Relaxed structures from a DFT study of these cases:
- Al on Zn's site near the interface of amorphous HfO2 on amorphous InGaZn4O7
- Al on Zn's site with added H near the interface of amorphous HfO2 on amorphous InGaZn4O7

They can include metastable forms and reference structures, such as a clean host or a free molecule. Learned potentials proposed many of the starting structures, and made any amorphous part.

A periodic cell (AlGa11HHf40In11O157Zn43, charge +2), relaxed in HSE06:
264
Lattice="11 0 0 0 11 0 0 0 26.5684" pbc="T T T"
O 4.449 8.594 0.086
O 2.978 6.476 0.621
O 10.979 7.098 0.564
In 1.474 2.492 0.864
O 6.851 8.99 0.86
O 9.787 9.494 0.905
Zn 7.358 7.095 1.079
Zn 2.881 8.394 1.232
Zn 0.284 10.72 1.169
O 6.184 5.542 1.311
Zn 5.891 1.778 1.43
O 1.342 4.468 1.476
In 8.057 10.539 1.517
O 5.12 10.965 1.534
Zn 4.42 6.01 1.897
O 1.857 9.789 1.988
O 10.871 1.577 2.06
Zn 10.16 7.9 2.173
Zn 3.349 0.053 2.339
O 7.821 1.433 2.283
Zn 5.623 9.183 2.402
O 2.619 1.857 2.523
O 5.398 3.24 2.602
O 8.892 4.131 2.704
Zn 6.917 4.381 2.705
Ga 9.295 2.369 2.765
O 8.43 7.221 2.791
O 4.313 7.864 2.766
Zn 1.5 5.207 3.205
H 2.076 8.946 3.465
O 3.471 5.51 3.626
O 7.061 9.966 3.563
Zn 0.964 1.906 3.743
In 3.739 3.231 3.737
O 0.131 6.499 3.737
O 10.22 9.148 3.96
In 9.048 5.692 4.141
O 3.967 10.567 4.196
Zn 5.793 0.172 4.439
Ga 3.828 7.183 4.408
O 2.156 8.517 4.38
Zn 8.189 8.64 4.381
O 9.913 1.914 4.525
O 1.752 3.588 4.468
O 7.089 4.894 4.649
Zn 10.065 10.959 4.698
Ga 0.364 7.964 4.815
O 1.129 0.298 5.042
O 5.018 2.077 5.042
Ga 2.715 10.243 5.427
Zn 6.349 3.374 5.482
O 8.334 7.207 5.688
O 5.088 7.406 5.677
Zn 1.008 4.718 5.936
O 10.012 4.951 5.912
Zn 9.517 3.059 6.115
Zn 6.536 6.13 6.121
O 8.835 10.446 6.106
O 2.187 6.205 6.467
O 5.945 10.817 6.454
Ga 1.094 1.302 6.623
O 0.283 8.03 6.64
Zn 4.649 1.35 6.768
O 7.705 2.43 6.778
Zn 5.349 8.931 6.838
O 0.485 2.97 6.942
O 5.28 4.521 6.889
O 3.1 9.115 6.905
Ga 7.63 0.513 6.968
O 2.827 0.646 6.976
Zn 10.094 9.569 7.322
In 9.413 6.543 7.365
Zn 3.649 5.343 7.469
Al 2.013 7.718 7.561
O 0.059 0.258 7.709
O 7.56 5.549 7.981
In 6.491 3.689 8.431
O 5.1 2.042 8.511
O 6.211 8.31 8.456
Ga 2.626 10.382 8.492
Zn 0.6 3.903 8.724
O 10.671 5.609 8.742
O 3.303 6.969 8.738
O 9.315 8.387 8.691
O 7.643 0.27 8.774
O 1.45 8.973 8.84
O 2.56 4.192 8.925
Zn 3.3 2.464 9.328
Ga 0.222 0.957 9.412
Zn 5.696 0.528 9.574
O 2.068 0.875 9.572
O 4.146 10.237 9.607
In 6.723 6.486 9.65
Zn 4.521 8.3 9.731
O 10.652 2.611 9.814
In 7.621 9.362 9.856
O 5.269 4.972 10.023
In 10.824 8.914 10.214
O 7.293 3.176 10.395
In 3.215 5.61 10.431
O 10.165 10.874 10.378
Zn 8.169 1.396 10.473
Ga 10.278 5.933 10.488
O 8.434 6.118 10.87
O 0.506 7.17 11.047
O 6.208 8.039 10.952
O 6.835 0.037 11.093
O 4.032 2.131 11.101
Zn 5.527 3.432 11.39
O 3.719 7.378 11.542
O 8.945 8.896 11.465
In 3.403 0.043 11.581
Zn 8.427 4.286 11.638
O 10.459 4.575 11.719
Zn 10.738 2.639 11.777
O 1.633 9.987 11.922
Zn 2.004 8.112 12.112
O 2.407 4.744 12.158
Zn 9.492 10.645 12.232
O 9.057 1.612 12.279
Zn 2.725 2.738 12.457
Zn 8.279 7.422 12.545
Ga 5.158 8.011 12.624
O 4.764 9.817 12.634
O 1.01 1.905 12.978
Zn 6.426 10.823 12.978
Zn 0.567 5.501 13.097
O 5.142 4.029 13.205
O 6.528 7.009 13.414
O 3.718 0.985 13.491
O 8.193 4.11 13.546
O 1.462 7.182 13.703
Zn 1.078 10.904 13.71
O 6.558 1.638 13.822
Zn 3.489 5.005 13.812
Ga 8.285 2.291 13.886
O 9.568 6.677 13.858
O 10.232 9.985 13.868
Zn 6.511 5.087 13.991
Zn 10.764 8.132 14.318
O 7.215 9.572 14.262
O 2.933 3.187 14.452
O 10.94 4.312 14.638
O 4.508 8.139 14.611
Zn 4.08 10.286 14.618
Hf 4.817 2.233 14.717
O 2.209 9.739 14.905
Hf 1.094 2.701 15.017
O 9.348 1.547 15.18
Hf 9.29 5.286 15.359
Hf 2.573 7.724 15.411
Hf 8.774 10.318 15.378
O 3.058 5.763 15.516
Hf 6.531 7.842 15.518
O 0.985 0.854 15.592
O 7.283 5.9 15.617
O 4.78 0.687 16.028
O 5.082 3.787 16.053
O 0.644 7.896 16.12
O 8.485 8.342 16.113
O 8.207 3.766 16.219
O 7.562 0.459 16.533
O 10.284 9.975 16.608
O 1.797 3.317 16.826
Hf 1.334 10.286 16.878
O 5.403 6.582 17.003
O 5.849 9.113 16.951
O 9.824 6.022 17.148
Hf 8.744 2.075 17.224
Hf 3.366 4.617 17.188
O 2.914 8.758 17.177
Hf 6.601 4.713 17.377
Hf 10.126 8.028 17.47
Hf 5.871 0.064 17.664
O 1.956 0.712 18.076
O 10.241 3.498 18.066
Hf 4.488 7.92 18.178
O 10.163 1.017 18.286
O 7.25 2.857 18.319
O 3.002 6.23 18.356
Hf 0.903 2.301 18.524
O 4.899 4.257 18.514
O 0.36 9.377 18.633
O 7.682 5.803 18.75
O 8.769 8.654 18.914
O 7.509 0.279 18.997
O 4.769 9.866 18.959
O 5.106 1.476 19.209
O 2.337 3.799 19.201
Hf 9.551 5.083 19.199
O 0.32 6.853 19.343
Hf 9.368 10.595 19.562
O 5.643 7.412 19.827
Hf 4.198 3.212 20.099
Hf 1.857 5.672 20.097
Hf 7.208 1.966 20.306
Hf 7.671 7.664 20.28
O 8.649 3.611 20.382
Hf 1.081 8.751 20.374
O 0.627 1.989 20.524
O 2.406 10.298 20.543
Hf 4.364 10.952 20.547
O 2.758 7.555 20.647
O 10.943 4.659 20.742
O 8.983 1.1 20.845
O 8.995 6.384 20.926
O 10.882 10.318 21.045
O 5.906 3.386 21.119
O 3.336 1.647 21.174
O 3.58 4.975 21.192
O 8.354 9.496 21.282
O 6.166 0.501 21.426
Hf 10.002 2.712 21.581
Hf 4.704 7.364 21.66
Hf 1.585 0.697 21.816
O 4.728 9.422 21.878
O 6.725 7.956 22.149
O 10.962 7.962 22.076
O 1.412 5.927 22.321
Hf 10.236 5.868 22.451
O 7.875 2.515 22.679
O 5.745 5.863 22.651
Hf 6.606 10.012 22.692
Hf 9.883 9.837 22.83
O 10.857 1.132 22.946
O 1.747 3.261 22.978
Hf 6.552 4.05 22.97
O 1.665 9.697 22.971
Hf 2.978 4.672 23.136
O 10.318 3.916 23.212
O 8.288 5.463 23.425
O 3.572 7.272 23.356
Hf 1.54 7.694 23.464
O 4.632 3.467 23.646
O 8.287 10.85 23.564
O 2.358 1.001 23.769
O 8.856 8.239 23.783
Hf 7.139 7.057 24.08
O 5.733 0.586 24.244
Hf 0.557 2.465 24.478
O 10.986 6.697 24.499
O 6.07 8.875 24.483
Hf 7.788 1.493 24.632
O 10.81 9.633 24.706
Hf 4.066 1.87 24.861
Zn 9.153 4.117 24.899
O 2.486 5.665 24.859
Hf 1.847 10.424 24.935
O 7.2 3.551 24.968
O 9.576 2.063 25.114
O 5.63 6.096 25.251
O 2.17 8.42 25.299
Hf 3.951 7.136 25.418
O 2.382 2.867 25.609
Hf 9.881 8.073 25.633
O 3.663 10.987 25.74
O 10.998 4.084 25.757
O 8.223 6.977 25.903
Hf 5.581 10.188 26.019
O 0.888 0.772 26.15
O 7.276 0.409 26.314
Zn 5.928 4.375 26.253
O 5.095 2.595 26.391
Hf 1.107 5.621 26.39

A periodic cell (Ga11Hf40In11O157Zn44), relaxed in r2SCAN:
263
Lattice="11 0 0 0 11 0 0 0 26.5684" pbc="T T T"
O 4.388 8.588 0.144
O 10.944 7.096 0.561
O 2.946 6.452 0.668
In 1.468 2.497 0.849
O 6.769 8.944 0.925
O 9.713 9.474 0.884
Zn 7.339 7.086 1.121
Zn 0.147 10.767 1.057
O 6.173 5.527 1.322
Zn 5.9 1.77 1.438
O 1.276 4.457 1.483
Zn 2.859 8.343 1.462
O 1.863 9.945 1.457
O 5.169 10.955 1.527
In 7.984 10.489 1.595
O 10.855 1.554 2.029
Zn 4.426 6 1.978
Zn 3.322 0.038 2.147
Zn 10.163 7.91 2.187
O 7.801 1.424 2.309
O 2.626 1.838 2.474
Zn 5.532 9.117 2.516
O 5.401 3.218 2.588
O 8.897 4.109 2.682
Zn 6.922 4.347 2.704
Ga 9.297 2.345 2.777
O 8.421 7.24 2.79
O 4.229 7.78 2.886
Zn 1.47 5.161 3.224
O 3.451 5.394 3.608
O 7.04 9.94 3.586
Zn 0.984 1.822 3.714
In 3.734 3.192 3.741
O 0.113 6.497 3.658
O 10.255 9.163 3.917
O 3.98 10.572 4.007
In 9.042 5.697 4.126
Zn 5.778 0.21 4.398
O 1.716 3.503 4.441
O 9.955 1.867 4.519
Zn 8.204 8.682 4.462
O 7.088 4.872 4.629
Ga 3.602 7.016 4.621
O 2.186 8.347 4.569
Zn 10.136 10.931 4.721
Ga 0.402 7.946 4.774
O 5.03 2.046 5.039
O 1.266 0.287 5.092
Ga 2.735 10.021 5.17
Zn 6.366 3.351 5.479
O 8.276 7.19 5.675
O 5.039 7.367 5.72
Zn 1.047 4.678 5.908
O 10.047 4.95 5.867
Zn 9.56 3.055 6.109
Zn 6.524 6.14 6.094
O 8.883 10.385 6.101
O 2.381 6.087 6.218
O 5.991 10.823 6.398
Ga 1.187 1.345 6.639
O 0.099 7.939 6.585
O 7.765 2.411 6.736
Zn 4.68 1.3 6.779
Zn 5.32 8.951 6.81
Ga 7.673 0.49 6.935
O 0.465 2.991 6.927
O 5.35 4.489 6.879
O 3.274 9.484 6.893
In 9.467 6.571 7.325
O 2.856 1.125 7.398
Zn 10.188 9.569 7.364
Zn 3.721 5.327 7.451
Zn 2.005 7.682 7.544
O 0.093 0.304 7.703
O 7.627 5.531 7.971
In 6.584 3.662 8.423
O 6.286 8.335 8.402
O 5.23 2.023 8.518
Ga 2.675 10.463 8.484
O 7.688 0.268 8.749
Zn 0.644 3.895 8.71
O 10.695 5.582 8.728
O 9.38 8.4 8.744
O 3.495 6.896 8.759
O 2.599 4.162 8.896
O 1.461 9.104 8.861
Zn 3.318 2.377 9.206
Ga 0.243 0.944 9.434
Zn 5.754 0.534 9.618
In 6.743 6.492 9.6
Zn 4.577 8.316 9.639
O 4.196 10.25 9.627
O 2.047 0.805 9.824
O 10.667 2.615 9.807
In 7.698 9.358 9.823
O 5.355 4.931 10.046
In 10.912 8.962 10.29
Zn 8.284 1.367 10.424
O 7.373 3.133 10.412
In 3.291 5.556 10.416
O 10.09 10.917 10.377
Ga 10.293 5.934 10.462
O 8.447 6.121 10.871
O 6.214 8.054 10.917
O 6.92 0.026 11.106
O 4.056 2.151 11.052
O 0.532 7.141 11.065
Zn 5.571 3.386 11.364
In 3.335 0.03 11.539
O 8.982 8.889 11.507
Zn 8.441 4.278 11.629
O 3.736 7.298 11.611
O 10.465 4.572 11.719
Zn 10.763 2.639 11.765
O 1.563 9.897 11.951
Zn 2.037 8.041 12.121
O 2.405 4.719 12.153
O 9.091 1.617 12.308
Zn 9.448 10.65 12.256
Zn 2.739 2.718 12.404
Zn 8.288 7.403 12.522
Ga 5.181 8.01 12.575
O 4.748 9.812 12.615
O 1.022 1.88 12.974
Zn 6.424 10.812 12.956
Zn 0.603 5.479 13.06
O 5.152 4.007 13.195
O 6.535 7.016 13.405
O 3.711 0.979 13.466
O 8.2 4.117 13.552
O 1.447 7.152 13.73
Zn 1.059 10.887 13.701
O 6.562 1.626 13.824
Zn 3.497 5.002 13.789
Ga 8.291 2.289 13.884
O 9.55 6.682 13.867
O 10.218 9.984 13.894
Zn 6.502 5.091 13.963
Zn 10.761 8.127 14.302
O 7.177 9.576 14.283
O 2.932 3.184 14.433
O 10.948 4.304 14.627
O 4.512 8.154 14.641
Zn 4.086 10.276 14.582
Hf 4.811 2.223 14.699
O 2.211 9.737 14.895
Hf 1.101 2.691 15.003
O 9.349 1.546 15.197
Hf 9.284 5.271 15.328
Hf 2.585 7.72 15.405
Hf 8.754 10.312 15.384
O 3.071 5.753 15.507
Hf 6.517 7.838 15.517
O 0.979 0.843 15.594
O 7.264 5.891 15.605
O 4.766 0.672 16.022
O 5.071 3.765 16.06
O 0.642 7.93 16.125
O 8.469 8.338 16.122
O 8.199 3.759 16.223
O 7.544 0.461 16.541
O 10.255 9.987 16.641
O 1.809 3.3 16.825
Hf 1.319 10.266 16.867
O 5.386 6.565 17.012
O 5.853 9.1 16.979
O 9.818 6.013 17.116
Hf 8.739 2.07 17.227
Hf 3.366 4.613 17.187
O 2.908 8.748 17.183
Hf 6.599 4.705 17.373
Hf 10.115 8.011 17.471
Hf 5.85 0.058 17.668
O 1.945 0.684 18.085
O 10.245 3.501 18.069
Hf 4.475 7.907 18.191
O 10.154 1.016 18.303
O 7.239 2.846 18.327
O 2.987 6.223 18.37
Hf 0.9 2.284 18.528
O 4.895 4.257 18.526
O 0.365 9.349 18.641
O 7.685 5.793 18.737
O 8.761 8.64 18.924
O 7.489 0.263 19.011
O 4.738 9.861 18.971
O 5.086 1.473 19.212
O 2.321 3.79 19.216
Hf 9.567 5.099 19.189
O 0.263 6.795 19.309
Hf 9.35 10.586 19.572
O 5.628 7.401 19.841
Hf 4.188 3.21 20.11
Hf 1.826 5.651 20.117
Hf 7.203 1.969 20.318
Hf 7.657 7.671 20.306
O 8.644 3.614 20.381
Hf 1.067 8.761 20.392
O 0.626 1.978 20.528
O 2.391 10.295 20.579
Hf 4.353 10.948 20.564
O 10.937 4.646 20.75
O 2.724 7.544 20.672
O 8.976 1.1 20.85
O 8.966 6.376 20.949
O 5.897 3.391 21.122
O 10.868 10.323 21.055
O 3.332 1.647 21.196
O 3.562 4.966 21.216
O 8.342 9.494 21.289
O 6.158 0.497 21.436
Hf 10.002 2.722 21.579
Hf 4.686 7.348 21.684
Hf 1.578 0.702 21.858
O 4.703 9.418 21.896
O 10.948 7.953 22.064
O 6.703 7.961 22.171
O 1.393 5.898 22.334
Hf 10.202 5.874 22.489
O 5.747 5.856 22.649
O 7.857 2.513 22.678
Hf 6.588 10.015 22.723
Hf 9.888 9.843 22.86
O 10.829 1.123 22.957
O 1.72 3.204 22.951
Hf 6.538 4.04 22.988
O 1.604 9.699 23.017
O 10.293 3.916 23.216
Hf 2.937 4.632 23.161
O 3.57 7.259 23.379
O 8.271 5.46 23.459
Hf 1.54 7.68 23.461
O 4.617 3.451 23.637
O 8.279 10.86 23.564
O 2.364 0.957 23.798
O 8.837 8.237 23.786
Hf 7.102 7.053 24.107
O 5.721 0.57 24.239
Hf 0.527 2.441 24.5
O 10.956 6.701 24.486
O 6.054 8.867 24.514
Hf 7.753 1.478 24.664
O 10.763 9.664 24.76
Hf 4.061 1.852 24.864
Zn 9.13 4.116 24.914
O 2.451 5.647 24.87
O 7.174 3.547 24.985
Hf 1.832 10.402 25.024
O 9.537 2.07 25.123
O 5.592 6.085 25.262
O 2.137 8.381 25.287
Hf 3.903 7.131 25.486
O 2.391 2.892 25.582
O 10.977 4.084 25.748
Hf 9.844 8.077 25.653
O 3.66 10.999 25.779
O 8.18 6.983 25.921
O 0.812 0.864 26.06
Hf 5.556 10.155 26.075
O 7.284 0.358 26.322
Zn 5.901 4.373 26.28
O 5.101 2.576 26.39
Hf 1.083 5.623 26.414
